Relaxed point defects in Zn3Mg2S4Te (P21)

Each is one defect in a periodic cell, named by the atoms that it adds and removes. Nearby atoms may have rearranged, and its site needn't be the most stable one. Unless it was free, the lattice is the bulk crystal's, which may come from another functional.

Zn in place of one S atom (Mg12S23Te6Zn19, charge +2), relaxed in r2SCAN:
60
Lattice="-6.9535 -6.4756 0.0064 -3.4706 6.4756 -9.9889 3.4829 -6.4756 -9.9953" pbc="T T T"
Zn -1.485 0.098 -17.952
Te -5.893 -7.18 -17.922
Mg -6.037 -3.603 -17.744
S -2.375 -0.699 -15.964
S -4.637 -4.085 -15.863
Mg -2.386 -3.134 -15.882
Zn -4.525 -6.413 -15.761
Mg -1.036 -6.367 -14.075
Zn -5.849 -3.163 -14.08
Zn 1.135 -3.16 -14.109
S -5.727 -7.306 -13.994
S -8.049 -3.961 -14.002
S -1.057 -3.925 -13.98
S -5.739 -0.829 -14.037
Mg -1.062 0.056 -14.027
Zn -2.291 -9.449 -12.388
S -2.154 -7.223 -12.052
Te -4.544 -3.974 -11.962
Zn -2.027 -3.158 -11.987
S -9.114 -0.869 -12.048
S -2.118 -0.819 -12.002
Te -4.603 2.408 -11.989
Zn -2.046 3.241 -12.022
Te -4.556 -10.5 -11.899
Mg -4.579 -6.748 -11.911
Mg -4.53 -0.433 -11.949
Zn -1.096 -6.426 -10.13
S -1.081 -4.088 -10.061
Zn -8.064 -0.493 -10.086
Zn -1.069 0.078 -10.133
S -8.049 -4.033 -10.04
S -5.875 -7.283 -9.902
S 1.096 -7.267 -9.931
S -5.843 -0.85 -9.887
Zn -5.855 -3.243 -9.824
Zn 1.026 -3.127 -9.82
Zn -5.462 3.452 -9.809
Mg -2.397 -3.531 -8.054
Te -2.363 -7.35 -8.043
Zn -4.865 -6.445 -7.977
S -4.777 -4.106 -7.968
Te -2.38 -0.747 -8.012
Zn -4.872 0.053 -7.952
Mg -2.384 2.884 -7.993
S 2.04 -4.059 -7.94
S -4.819 2.413 -7.914
S -5.856 -7.196 -5.991
S -1.257 -4.101 -5.961
Mg -5.863 -3.185 -5.998
S -5.836 -0.723 -5.977
Zn -1.12 -6.439 -5.881
S -8.145 -4.06 -5.916
Mg 1.001 -3.172 -5.904
Zn -1.095 0.071 -5.875
Zn -2.375 -3.144 -4.17
Mg -4.544 -6.446 -4.08
S -4.569 -3.971 -4.03
S -2.258 -0.825 -4.049
Mg -1.081 -0.334 -1.981
Zn -4.367 -4.225 -0.398

Zn in place of one S atom (Mg12S23Te6Zn19, charge +4), loosely relaxed in r2SCAN:
60
Lattice="-6.9535 -6.4756 0.0064 -3.4706 6.4756 -9.9889 3.4829 -6.4756 -9.9953" pbc="T T T"
Te -5.919 -7.063 -17.905
Zn -1.53 0.123 -17.925
Mg -6.162 -3.64 -17.602
Mg -2.367 -3.127 -15.853
S -2.395 -0.698 -15.937
S -4.623 -4.076 -15.834
Zn -4.507 -6.427 -15.742
Zn 1.157 -3.105 -14.051
S -5.721 -7.251 -13.963
Mg -1.105 -6.25 -14.049
S -8.09 -3.998 -13.978
Zn -5.857 -3.525 -13.995
S -5.832 -0.889 -14.038
Mg -1.08 0.009 -13.987
S -1.049 -3.837 -13.938
Zn -2.294 -9.414 -12.415
S -2.153 -7.204 -12.056
S -9.173 -0.928 -11.98
S -2.133 -0.79 -11.954
Zn -2.015 3.2 -11.988
Mg -4.582 -6.743 -11.874
Te -4.528 -3.927 -11.855
Zn -1.976 -3.113 -11.936
Mg -4.538 -0.746 -11.863
Te -4.599 2.416 -11.879
Te -4.509 -10.434 -11.839
Zn -1.118 -6.411 -10.139
Zn -1.124 0.098 -10.064
S -1.083 -4.088 -10.02
S -8.088 -4.013 -9.977
Zn -8.072 -0.622 -10.046
S -5.927 -7.256 -9.899
S 1.059 -7.256 -9.889
Zn 1.004 -3.084 -9.783
S -5.862 -0.851 -9.824
Zn -5.907 -3.227 -9.723
Zn -5.435 3.514 -9.689
Te -2.44 -7.405 -8.1
Zn -4.933 -6.45 -7.976
Mg -2.439 -3.539 -8.049
Te -2.405 -0.769 -7.963
S -4.788 -4.132 -7.926
S 1.933 -4.048 -7.887
Zn -4.872 0.053 -7.914
S -4.803 2.409 -7.87
Mg -2.391 2.998 -7.924
S -5.944 -7.225 -6.011
Zn -1.131 -6.653 -6.033
Mg -5.838 -3.162 -5.991
S -8.125 -3.969 -5.878
Mg 0.954 -3.186 -5.852
S -5.822 -0.715 -5.937
Zn -1.119 0.19 -5.924
S -1.342 -4.108 -5.847
Mg -4.768 -6.581 -4.05
Zn -2.39 -2.709 -4.143
S -4.486 -4.008 -3.995
S -2.256 -0.535 -3.99
Zn -2.256 -5.139 -3.91
Mg -1.085 -0.235 -1.871

Zn in place of one S atom (Mg12S23Te6Zn19, charge -2), relaxed in r2SCAN:
60
Lattice="-6.9535 -6.4756 0.0064 -3.4706 6.4756 -9.9889 3.4829 -6.4756 -9.9953" pbc="T T T"
Zn -3.008 -2.746 -19.202
Mg -5.419 -3.726 -18.228
Te -5.894 -7.433 -17.884
Zn -1.32 0.162 -17.94
Mg -2.375 -3.21 -15.991
S -2.394 -0.726 -16.01
S -4.668 -4.102 -15.892
Zn -4.586 -6.434 -15.848
Mg -1.011 -6.355 -14.144
Zn -5.881 -3.209 -14.105
Zn 1.161 -3.198 -14.11
Mg -1.101 -0.006 -14.051
S -5.752 -7.32 -14.015
S -8.077 -4.033 -13.987
S -1.067 -3.905 -14.026
S -5.766 -0.856 -14.044
S -2.115 -7.07 -12.125
Te -4.391 -10.4 -12.028
Te -4.563 -4.064 -12.001
Zn -2.068 -3.181 -12.022
S -9.132 -0.991 -12.019
S -2.206 -0.837 -12.023
Zn -2.252 3.165 -12.017
Mg -4.532 -6.875 -11.948
Mg -4.641 -0.308 -11.912
Te -4.804 2.457 -11.819
Zn -1.028 -6.326 -10.192
S -8.07 -4.15 -10.091
S -1.025 -3.981 -10.075
Zn -1.087 -0.012 -10.143
Zn -8.148 0.031 -10.019
S -5.865 -7.331 -9.919
S 1.16 -7.064 -9.907
Zn -5.904 -3.274 -9.896
Zn 1.207 -3.227 -9.887
S -5.9 -0.971 -9.898
Te -2.365 -7.263 -8.091
S -4.556 -10.477 -7.999
Zn -4.856 -6.46 -7.983
S -4.794 -4.126 -8.044
Mg -2.38 -3.627 -8.042
Te -2.407 -0.818 -7.998
Zn -4.954 0.061 -8.045
Mg -2.377 2.744 -8.017
S -4.735 2.357 -7.93
Mg -5.877 -3.172 -6.086
S -5.808 -7.236 -5.979
S -1.116 -4.091 -5.988
Mg 1.191 -3.222 -6.01
S -5.855 -0.722 -6.012
Zn -1.146 -6.446 -5.905
S -8.115 -4.141 -5.932
Zn -1.065 -0.008 -5.872
S -4.516 -3.955 -4.298
Zn -2.305 -3.242 -4.129
Mg -4.586 -6.393 -3.967
S -2.237 -0.85 -4.043
Zn -5.183 -2.918 -2.192
Mg -1.027 -0.278 -1.966
Zn -4.243 -4.237 -0.577

Zn in place of one S atom (Mg12S23Te6Zn19, charge -4), loosely relaxed in r2SCAN:
60
Lattice="-6.9535 -6.4756 0.0064 -3.4706 6.4756 -9.9889 3.4829 -6.4756 -9.9953" pbc="T T T"
Zn -3.125 -2.768 -19.261
Mg -5.497 -3.837 -18.569
Zn -1.356 0.155 -17.972
Te -5.931 -7.48 -17.922
Mg -2.48 -3.214 -16.266
S -4.744 -4.122 -16.056
S -2.4 -0.725 -16.023
Zn -4.617 -6.435 -15.919
S -1.216 -3.894 -14.161
Zn -5.794 -3.229 -14.202
Zn 1.025 -3.231 -14.174
S -5.764 -7.332 -14.054
Mg -1.051 -6.359 -14.12
S -7.977 -4.039 -14.059
Mg -1.101 -0.004 -14.079
S -5.714 -0.867 -14.017
Te -4.553 -10.395 -12.092
S -2.136 -7.019 -12.07
Zn -2.111 -3.192 -12.096
Zn -2.115 3.168 -12.103
Mg -4.545 -6.896 -11.974
Te -4.584 -4.074 -12.022
S -9.102 -0.971 -12.019
S -2.191 -0.837 -12.035
Mg -4.635 -0.25 -11.877
Te -4.59 2.498 -11.861
Zn -2.172 -9.201 -11.038
Zn -1.039 -6.25 -10.174
S -7.991 -4.176 -10.117
S -1.082 -3.921 -10.101
Zn -1.056 -0.039 -10.141
Zn -8.155 0.165 -10.022
S -5.828 -7.339 -9.914
S 1.138 -7.031 -9.95
Zn -5.847 -3.275 -9.876
Zn 1.171 -3.256 -9.892
S -5.852 -0.988 -9.871
S -4.673 -10.48 -7.98
Te -2.34 -7.176 -8.034
Zn -4.834 -6.442 -7.973
S -4.802 -4.104 -7.975
Mg -2.369 -3.739 -8.005
Te -2.333 -0.904 -7.987
Zn -4.88 -0.026 -8.001
Mg -2.293 2.718 -8.044
S -4.594 2.228 -7.949
S -5.777 -7.214 -5.951
Mg 1.173 -3.199 -5.982
S -5.874 -0.766 -5.986
Zn -1.13 -6.382 -5.862
S -8.087 -4.139 -5.929
S -1.125 -4.038 -5.922
Mg -5.814 -3.225 -5.925
Zn -1.049 -0.002 -5.868
S -4.499 -3.974 -4.105
Zn -2.334 -3.218 -4.056
S -2.253 -0.812 -4.044
Mg -4.523 -6.371 -3.928
Mg -1.01 -0.278 -1.973
Zn -3.914 -4.297 -0.94

Zn in place of one S atom (Mg12S23Te6Zn19, charge +1, atomic moments summing to 0.5 μB), loosely relaxed in r2SCAN:
60
Lattice="-6.9535 -6.4756 0.0064 -3.4706 6.4756 -9.9889 3.4829 -6.4756 -9.9953" pbc="T T T"
Mg -5.93 -3.773 -17.879
Zn -1.47 0.065 -17.919
Te -5.952 -7.35 -17.829
S -4.645 -4.117 -15.871
Mg -2.387 -3.158 -15.924
S -2.415 -0.714 -15.941
Zn -4.567 -6.449 -15.756
Mg -1.011 -6.349 -14.109
Zn -5.851 -3.177 -14.096
Zn 1.187 -3.163 -14.075
S -8.051 -3.965 -13.982
S -1.028 -3.907 -14.006
S -5.76 -0.838 -14.041
Mg -1.082 0.047 -14.015
S -5.741 -7.307 -13.947
Zn -2.001 -9.364 -12.258
S -2.14 -7.107 -12.082
Te -4.559 -3.965 -11.952
Zn -2.034 -3.171 -12.008
S -9.083 -0.852 -11.958
S -2.155 -0.834 -12.001
Te -4.581 2.402 -12.014
Zn -2.045 3.272 -11.992
Te -4.403 -10.426 -11.9
Mg -4.567 -6.745 -11.891
Mg -4.582 -0.439 -11.923
Zn -1.073 -6.384 -10.141
S -1.056 -4.046 -10.066
Zn -1.074 0.041 -10.144
S -8.053 -4.082 -10.04
S -5.877 -7.308 -9.895
S 1.12 -7.204 -9.947
S -5.922 -0.867 -9.881
Zn -8.144 -0.164 -9.926
Zn -5.635 3.482 -9.931
Zn -5.892 -3.224 -9.812
Zn 1.093 -3.167 -9.831
Te -2.35 -7.415 -8.082
Mg -2.399 -3.513 -8.07
Zn -4.848 -6.471 -7.975
S -4.771 -4.124 -7.984
Te -2.412 -0.722 -7.998
Zn -4.944 0.056 -7.994
S -4.92 2.412 -8.015
Mg -2.449 2.762 -8.011
S 2.1 -4.089 -7.936
S -5.839 -7.209 -5.972
S -1.236 -4.103 -5.999
Mg -5.87 -3.184 -6.015
S -5.851 -0.719 -5.981
Zn -1.161 -6.454 -5.904
S -8.151 -4.077 -5.918
Mg 1.041 -3.193 -5.916
Zn -1.079 0.061 -5.861
Zn -2.356 -3.166 -4.183
S -4.557 -3.951 -4.082
Mg -4.566 -6.431 -4.019
S -2.236 -0.828 -4.034
Mg -1.032 -0.27 -1.979
Zn -4.485 -4.181 -0.378

Zn in place of one S atom (Mg12S23Te6Zn19, charge +3, atomic moments summing to 0.4 μB), loosely relaxed in r2SCAN:
60
Lattice="-6.9535 -6.4756 0.0064 -3.4706 6.4756 -9.9889 3.4829 -6.4756 -9.9953" pbc="T T T"
Zn -1.506 0.098 -17.968
Te -5.904 -7.098 -17.915
Mg -5.941 -3.695 -17.912
S -4.642 -4.061 -15.884
Mg -2.361 -3.155 -15.879
S -2.372 -0.702 -15.948
Zn -4.525 -6.407 -15.755
S -5.717 -7.254 -13.959
Mg -1.114 -6.284 -14.005
S -8.107 -3.98 -13.963
Zn -5.871 -3.494 -14.047
Zn 1.181 -3.117 -14.049
S -5.814 -0.883 -14.023
Mg -1.074 0.027 -13.993
S -1.039 -3.856 -13.937
Zn -2.03 -9.541 -12.034
S -2.121 -7.251 -12
S -9.171 -0.899 -11.967
S -2.139 -0.792 -11.967
Zn -2.036 3.23 -11.961
Te -4.444 -10.434 -11.851
Mg -4.544 -6.778 -11.87
Te -4.542 -3.941 -11.886
Zn -1.996 -3.122 -11.945
Mg -4.542 -0.667 -11.84
Te -4.63 2.461 -11.839
Zn -1.077 -6.359 -10.125
Zn -8.065 -0.445 -10.054
Zn -1.108 0.076 -10.074
S -8.086 -4.037 -9.984
S -1.071 -4.037 -10.011
S -5.907 -7.267 -9.891
S 1.025 -7.319 -9.874
Zn 1.061 -3.114 -9.789
S -5.872 -0.851 -9.81
Zn -6.148 3.312 -9.759
Zn -5.918 -3.222 -9.73
Te -2.44 -7.366 -8.089
Zn -4.929 -6.434 -7.965
Mg -2.444 -3.533 -8.036
Te -2.421 -0.754 -7.958
S -4.915 2.449 -7.976
Mg -2.485 2.979 -7.994
S -4.806 -4.107 -7.903
S 2.072 -4.057 -7.921
Zn -4.898 0.115 -7.895
S -5.94 -7.214 -5.998
Zn -1.113 -6.647 -6.03
S -1.296 -4.091 -5.86
S -8.168 -3.96 -5.928
Mg -5.862 -3.163 -5.929
Mg 1.031 -3.189 -5.912
S -5.831 -0.709 -5.919
Zn -1.125 0.198 -5.911
Zn -2.386 -2.714 -4.128
Mg -4.745 -6.561 -4.038
S -2.249 -0.535 -3.974
Zn -2.191 -5.128 -3.901
S -4.466 -4.008 -3.947
Mg -1.107 -0.257 -1.819

Zn in place of one S atom (Mg12S23Te6Zn19, charge -1, atomic moments summing to 0.5 μB), relaxed in r2SCAN:
60
Lattice="-6.9535 -6.4756 0.0064 -3.4706 6.4756 -9.9889 3.4829 -6.4756 -9.9953" pbc="T T T"
Zn -2.864 -2.843 -19.111
Mg -5.464 -3.538 -18.159
Te -5.817 -7.265 -18.027
Zn -1.314 0.178 -17.948
S -2.357 -0.723 -16.012
Zn -4.569 -6.417 -15.876
S -4.65 -4.077 -15.887
Mg -2.355 -3.203 -15.896
Mg -1.046 -6.402 -14.085
Zn -5.864 -3.195 -14.096
Zn 1.145 -3.199 -14.124
Mg -1.064 -0.003 -14.056
S -5.721 -7.331 -14.047
S -8.063 -4.033 -13.997
S -1.066 -3.944 -13.963
S -5.749 -0.844 -14.042
S -2.11 -7.25 -12.068
S -9.174 -1.031 -12.123
Te -4.481 -10.49 -12.014
Mg -4.521 -6.859 -11.959
Te -4.543 -4.063 -11.996
Zn -2.062 -3.16 -11.986
S -2.186 -0.82 -12.033
Zn -2.233 3.127 -12.032
Mg -4.61 -0.293 -11.928
Te -4.842 2.479 -11.798
Zn -8.072 -0.066 -10.299
Zn -1.037 -6.371 -10.176
S -8.065 -4.13 -10.098
S -1.03 -4.02 -10.067
Zn -1.084 -0.002 -10.14
S -5.859 -7.329 -9.935
S 1.14 -7.135 -9.867
Zn -5.889 -3.261 -9.9
Zn 1.173 -3.214 -9.854
S -5.864 -0.942 -9.914
Te -2.382 -7.202 -8.053
S -4.564 -10.457 -7.994
Zn -4.896 -6.425 -7.996
S -4.798 -4.096 -8.031
Mg -2.375 -3.624 -8.033
Te -2.402 -0.818 -8.015
Zn -4.915 0.081 -8.034
Mg -2.351 2.895 -8.045
S -4.697 2.396 -7.857
Mg -5.886 -3.158 -6.068
S -5.848 -7.218 -6.01
S -8.137 -4.099 -5.954
S -1.125 -4.078 -5.958
Mg 1.179 -3.202 -6.002
S -5.845 -0.706 -6.015
Zn -1.104 -6.425 -5.881
Zn -1.105 0.029 -5.886
S -4.554 -3.973 -4.24
Zn -2.332 -3.227 -4.128
S -2.262 -0.858 -4.062
Mg -4.579 -6.423 -4.035
Zn -5.45 -3.147 -2.215
Mg -1.086 -0.38 -1.959
Zn -4.153 -4.242 -0.537

Zn in place of one S atom (Mg12S23Te6Zn19, charge -3, atomic moments summing to 0.4 μB), loosely relaxed in r2SCAN:
60
Lattice="-6.9535 -6.4756 0.0064 -3.4706 6.4756 -9.9889 3.4829 -6.4756 -9.9953" pbc="T T T"
Zn -2.941 -2.834 -19.237
Mg -5.483 -3.689 -18.374
Zn -1.31 0.167 -17.97
Te -5.885 -7.446 -17.913
Mg -2.414 -3.21 -16.078
S -4.703 -4.087 -15.983
S -2.383 -0.725 -16.033
Zn -4.601 -6.411 -15.889
Mg -1.021 -6.337 -14.153
Zn -5.856 -3.2 -14.161
S -1.124 -3.884 -14.071
Zn 1.11 -3.197 -14.134
Mg -1.107 -0.008 -14.065
S -5.758 -7.312 -14.045
S -8.033 -4.043 -14.027
S -5.751 -0.842 -14.035
Te -4.473 -10.383 -12.051
S -2.131 -7.026 -12.127
Zn -2.26 3.137 -12.081
Zn -1.83 -9.361 -12.002
Mg -4.549 -6.892 -11.962
Te -4.576 -4.073 -12.035
Zn -2.093 -3.185 -12.038
S -9.13 -1.006 -12.021
S -2.209 -0.835 -12.024
Mg -4.65 -0.276 -11.892
Te -4.793 2.471 -11.772
Zn -1.022 -6.333 -10.192
S -8.044 -4.16 -10.107
S -1.056 -3.984 -10.084
Zn -1.081 -0.015 -10.137
Zn -8.076 0.004 -10.045
S -5.857 -7.337 -9.912
S 1.163 -7.067 -9.925
Zn -5.869 -3.324 -9.895
Zn 1.17 -3.242 -9.882
S -5.831 -1.035 -9.877
Te -2.353 -7.226 -8.067
S -4.632 -10.465 -7.983
Zn -4.853 -6.471 -7.963
S -4.788 -4.137 -8.007
Mg -2.371 -3.666 -8.019
Te -2.357 -0.856 -7.975
Zn -4.905 0.021 -8.039
Mg -2.322 2.75 -8.029
S -4.648 2.297 -7.899
Mg -5.858 -3.173 -6.042
Mg 1.165 -3.206 -5.982
S -5.863 -0.723 -6.013
S -5.782 -7.218 -5.937
Zn -1.123 -6.419 -5.884
S -8.099 -4.129 -5.928
S -1.144 -4.066 -5.931
Zn -1.039 0.006 -5.859
S -4.551 -3.911 -4.202
Zn -2.335 -3.22 -4.058
S -2.24 -0.82 -4.035
Mg -4.562 -6.344 -3.898
Mg -1.009 -0.26 -1.96
Zn -4.225 -4.282 -0.58

Zn in place of one Te atom (Mg12S24Te5Zn19, charge +2), relaxed in r2SCAN:
60
Lattice="-6.9535 -6.4756 0.0064 -3.4706 6.4756 -9.9889 3.4829 -6.4756 -9.9953" pbc="T T T"
Te -5.851 -7.253 -18.007
Mg -5.869 -3.609 -18.05
Zn -1.411 0.064 -17.982
Mg -2.395 -3.145 -15.968
S -2.366 -0.705 -15.982
Zn -4.573 -6.45 -15.867
S -4.665 -4.091 -15.915
Zn -6.011 -3.051 -14.43
Zn 1.116 -3.172 -14.196
Mg -1.065 -6.453 -14.068
Mg -1.071 0.047 -14.059
S -5.736 -7.285 -14.02
S -8.035 -3.962 -13.974
S -1.108 -3.972 -14.027
S -5.709 -0.841 -14.004
Te -4.565 -10.449 -11.981
S -2.142 -7.273 -12.021
Zn -4.593 -3.892 -12
Zn -1.674 -3.087 -12.016
S -2.152 -0.861 -12.025
S -9.083 -0.799 -12.019
Te -4.557 2.489 -11.973
Zn -2.079 3.359 -12.019
Mg -4.541 -7.516 -11.927
Mg -4.536 -0.267 -11.93
S -1.064 -10.547 -10.076
Zn -1.079 -6.472 -10.114
S -8.033 -4.087 -10.118
S -1.119 -4.097 -10.066
Zn -1.086 0.024 -10.127
Zn -8.022 0.063 -10.142
S -5.88 -7.304 -9.908
S 1.086 -7.299 -9.921
S -5.85 -0.851 -9.94
Zn 1.053 -3.201 -9.793
Zn -5.879 3.307 -9.833
Zn -6.089 -3.079 -9.549
Mg -2.427 2.891 -8.069
Te -2.379 -7.283 -7.992
Zn -4.864 -6.457 -7.971
S -4.791 -4.097 -8.004
S 2.137 -4.072 -7.95
Mg -2.397 -3.537 -8.025
Te -2.389 -0.765 -8.008
Zn -4.888 0.072 -7.982
S -4.826 2.402 -7.969
S -5.841 -7.187 -5.979
S -8.155 -4.065 -5.985
S -1.219 -4.077 -5.952
S -5.856 -0.728 -6.007
Zn -1.092 -6.409 -5.881
Mg -5.861 -3.189 -5.948
Mg 1.048 -3.171 -5.945
Zn -1.094 0.068 -5.868
Zn -2.362 -3.152 -4.14
Mg -4.548 -6.394 -4.049
S -4.56 -3.94 -4.012
S -2.253 -0.813 -4.043
Zn -5.473 -3.163 -2.012
Mg -1.074 -0.367 -1.947

Zn in place of one Te atom (Mg12S24Te5Zn19, charge -2), relaxed in r2SCAN:
60
Lattice="-6.9535 -6.4756 0.0064 -3.4706 6.4756 -9.9889 3.4829 -6.4756 -9.9953" pbc="T T T"
Mg -5.819 -3.609 -18.006
Te -5.82 -7.251 -17.931
Zn -1.374 0.053 -17.939
S -4.712 -3.999 -15.878
Mg -2.418 -3.178 -15.889
S -2.361 -0.692 -15.941
Zn -4.579 -6.323 -15.752
S -5.872 -0.56 -14.216
Mg -1.046 -6.407 -14.057
S -0.888 -3.958 -14.134
Zn 1.244 -3.016 -14.058
S -8.02 -3.942 -13.993
Zn -5.772 -2.895 -13.889
Mg -1.053 0.063 -13.938
S -5.628 -7.138 -13.828
Zn -2.213 -3.65 -12.207
Zn -4.544 -3.731 -12.088
Mg -4.639 -0.68 -12.086
Zn -2.064 -9.622 -11.976
S -2.109 -7.287 -12.006
S -2.181 -1.015 -12.05
S -9.096 -0.863 -12.003
Te -4.584 2.343 -12.004
Zn -2.089 3.239 -12.027
Te -4.529 -10.509 -11.945
Mg -4.402 -6.303 -11.653
Zn -5.874 -3.806 -10.151
Zn -1.186 -0.049 -10.207
S -1.071 -10.593 -10.075
Zn -1.011 -6.405 -10.147
S -1.023 -4.082 -10.094
Zn -7.946 -0.029 -10.131
S -1.249 2.307 -10.042
S -5.897 -7.31 -9.894
S 1.127 -7.34 -9.894
S -5.862 -0.999 -9.943
Zn -5.861 3.244 -9.884
Zn 1.094 -3.173 -9.832
Te -2.38 -7.274 -8.069
Mg -2.427 -3.595 -8.134
Zn -4.939 0.036 -8.082
Zn -4.907 -6.42 -7.966
S -4.817 -4.104 -7.957
S 2.183 -4.072 -7.956
Te -2.422 -0.798 -7.987
S -4.855 2.401 -7.959
Mg -2.443 2.89 -7.997
S -5.901 -7.193 -5.983
Zn -1.095 -6.33 -5.976
S -1.198 -3.997 -6.036
Mg -5.862 -3.125 -5.999
S -5.858 -0.669 -5.997
S -8.132 -4.025 -5.928
Mg 1.11 -3.185 -5.929
Zn -1.145 0.094 -5.875
Mg -4.675 -6.323 -4.053
Zn -2.349 -3.215 -4.137
S -4.611 -3.872 -4.017
S -2.246 -0.85 -4.028
Mg -1.065 -0.358 -1.934

Zn in place of one Te atom (Mg12S24Te5Zn19, charge -4), relaxed in r2SCAN:
60
Lattice="-6.9535 -6.4756 0.0064 -3.4706 6.4756 -9.9889 3.4829 -6.4756 -9.9953" pbc="T T T"
Te -5.85 -7.248 -17.995
Zn -1.395 0.053 -17.939
S -4.703 -4.071 -15.993
S -2.375 -0.667 -15.941
Zn -4.579 -6.374 -15.812
Mg -2.465 -3.149 -15.823
Zn 1.149 -3.197 -14.154
S -1.008 -3.97 -14.055
S -8.156 -3.908 -14.053
S -5.737 -0.704 -14.067
S -5.705 -7.36 -14.035
Mg -1.107 -6.385 -14.006
Mg -1.008 0.135 -13.987
Zn -5.752 -3.332 -13.785
Zn -2.333 -3.295 -12.058
Te -4.548 -10.573 -11.98
Zn -2.069 -9.676 -12.007
S -2.12 -7.368 -12.016
Zn -4.516 -4.041 -11.97
Mg -4.517 -1.425 -11.961
S -9.07 -0.818 -12.017
S -2.05 -0.752 -12.028
Te -4.575 2.461 -11.972
Zn -2.066 3.265 -11.998
Mg -4.544 -6.475 -11.941
Zn -1.094 -6.395 -10.168
Zn -1.009 0.139 -10.215
S -1.097 -10.517 -10.062
S -1.023 -4.081 -10.082
Zn -5.683 -3.304 -10.114
Zn -7.98 0.075 -10.141
S -8.061 -4.012 -10.021
S -5.841 -7.344 -9.898
S 1.078 -7.296 -9.89
S -5.872 -0.72 -9.867
Zn -5.864 3.286 -9.866
Zn 1.079 -3.193 -9.845
Mg -2.482 -3.535 -8.203
Te -2.407 -0.729 -8.058
Mg -2.427 2.899 -8.053
Mg -2.381 -10.025 -8.037
Te -2.366 -7.229 -8.009
Zn -4.889 -6.386 -8.004
S 2.177 -4.074 -7.962
Zn -4.929 0.15 -7.992
S -4.827 -4.078 -7.897
S -4.847 2.5 -7.904
S -1.27 -3.967 -6.06
S -5.867 -7.182 -5.989
S -8.122 -4.074 -5.989
Mg 1.034 -3.164 -5.987
S -5.845 -0.697 -5.969
Mg -5.86 -3.154 -5.949
Zn -1.125 0.056 -5.917
Zn -1.124 -6.308 -5.832
Mg -4.517 -6.418 -4.059
Zn -2.355 -3.193 -4.113
S -2.286 -0.821 -4.076
S -4.592 -3.949 -4.014
Mg -1.074 -0.487 -1.955

Zn in place of one Te atom (Mg12S24Te5Zn19, charge +1, atomic moments summing to 0.5 μB), relaxed in r2SCAN:
60
Lattice="-6.9535 -6.4756 0.0064 -3.4706 6.4756 -9.9889 3.4829 -6.4756 -9.9953" pbc="T T T"
Te -5.858 -7.239 -18.001
Mg -5.87 -3.614 -18.034
Zn -1.411 0.074 -17.974
S -2.362 -0.704 -15.97
Zn -4.571 -6.447 -15.86
S -4.665 -4.082 -15.891
Mg -2.376 -3.159 -15.947
Zn -5.994 -3.041 -14.378
Zn 1.162 -3.169 -14.176
Mg -1.059 -6.424 -14.069
S -1.025 -3.965 -14.068
S -5.721 -7.277 -14.009
S -8.028 -3.962 -13.965
S -5.701 -0.825 -13.975
Mg -1.07 0.037 -14.023
Zn -2.042 -3.232 -12.123
Te -4.549 -10.443 -11.954
S -2.129 -7.276 -12.019
S -2.145 -0.868 -12.019
S -9.083 -0.812 -12.008
Te -4.57 2.508 -11.994
Zn -2.067 3.328 -11.986
Mg -4.535 -7.489 -11.911
Mg -4.515 -0.261 -11.881
Zn -4.45 -3.767 -11.805
S -1.067 -10.547 -10.068
Zn -1.08 -6.427 -10.111
S -8.104 -4.098 -10.063
S -1.132 -4.079 -10.11
Zn -1.095 0.025 -10.141
Zn -8 0.052 -10.133
S -5.878 -7.302 -9.9
S 1.084 -7.29 -9.914
Zn -5.972 -3.228 -9.898
S -5.858 -0.858 -9.916
Zn 1.002 -3.191 -9.796
Zn -5.88 3.311 -9.836
Mg -2.407 -3.572 -8.062
Te -2.389 -7.28 -7.991
Zn -4.88 -6.417 -7.97
S -4.806 -4.082 -8.045
S 2.13 -4.062 -7.956
Te -2.391 -0.787 -8.005
Zn -4.893 0.062 -7.984
S -4.829 2.407 -7.972
Mg -2.426 2.909 -8.033
S -5.834 -7.193 -5.97
S -8.126 -4.066 -5.978
S -1.219 -4.08 -5.967
Mg -5.843 -3.185 -6.004
S -5.855 -0.724 -5.993
Zn -1.097 -6.415 -5.874
Mg 1.054 -3.176 -5.939
Zn -1.091 0.065 -5.884
Zn -2.373 -3.145 -4.165
Mg -4.548 -6.397 -4.036
S -4.569 -3.938 -4.029
S -2.247 -0.805 -4.045
Zn -5.469 -3.163 -2.013
Mg -1.073 -0.367 -1.943

Zn in place of one Te atom (Mg12S24Te5Zn19, charge -1, atomic moments summing to 0.5 μB), loosely relaxed in r2SCAN:
60
Lattice="-6.9535 -6.4756 0.0064 -3.4706 6.4756 -9.9889 3.4829 -6.4756 -9.9953" pbc="T T T"
Mg -5.86 -3.62 -18.073
Te -5.834 -7.243 -17.981
Zn -1.402 0.057 -17.979
S -4.679 -4.037 -15.978
Mg -2.391 -3.181 -15.962
S -2.341 -0.706 -15.966
Zn -4.574 -6.368 -15.814
S -0.972 -3.924 -14.106
Zn -5.691 -3.066 -14.061
Zn 1.2 -3.068 -14.071
S -5.758 -0.707 -14.089
Mg -1.096 -6.383 -14.045
S -7.973 -3.923 -13.999
Mg -1.021 0.1 -14.024
S -5.647 -7.174 -13.888
Zn -2.2 -3.226 -12.234
Zn -4.517 -3.79 -12.074
S -2.122 -0.832 -12.053
Zn -2.092 -9.595 -11.99
S -2.23 -7.227 -12.007
S -9.082 -0.852 -11.993
Mg -4.538 -0.353 -11.984
Te -4.556 2.473 -11.989
Zn -2.021 3.266 -12.018
Te -4.559 -10.5 -11.939
Mg -4.615 -6.494 -11.676
Zn -1.083 -6.377 -10.16
S -1.133 -4.048 -10.151
S -1.069 -10.59 -10.11
Zn -5.794 -3.971 -10.067
Zn -7.896 -0.036 -10.145
Zn -1.149 -0.015 -10.124
S -8.137 -4.149 -10.032
S -5.809 -1.046 -10
S 1.068 -7.31 -9.919
Zn -5.893 3.286 -9.859
S -5.926 -7.365 -9.806
Zn 1.018 -3.235 -9.834
Mg -2.421 -3.611 -8.104
Zn -4.928 -0.005 -8.099
Te -2.365 -7.289 -8.028
S 2.143 -4.078 -7.963
Te -2.413 -0.811 -7.962
S -4.837 2.369 -8.002
Mg -2.433 2.898 -8.014
Zn -4.877 -6.477 -7.893
S -4.806 -4.15 -7.913
S -1.208 -4.039 -5.997
Mg -5.877 -3.15 -5.968
S -5.858 -0.69 -6.011
S -5.885 -7.21 -5.918
Zn -1.081 -6.375 -5.91
S -8.156 -4.038 -5.929
Mg 1.095 -3.194 -5.921
Zn -1.132 0.085 -5.835
Zn -2.368 -3.177 -4.143
Mg -4.582 -6.37 -4.019
S -4.599 -3.899 -3.998
S -2.293 -0.824 -4.015
Mg -1.066 -0.358 -1.936
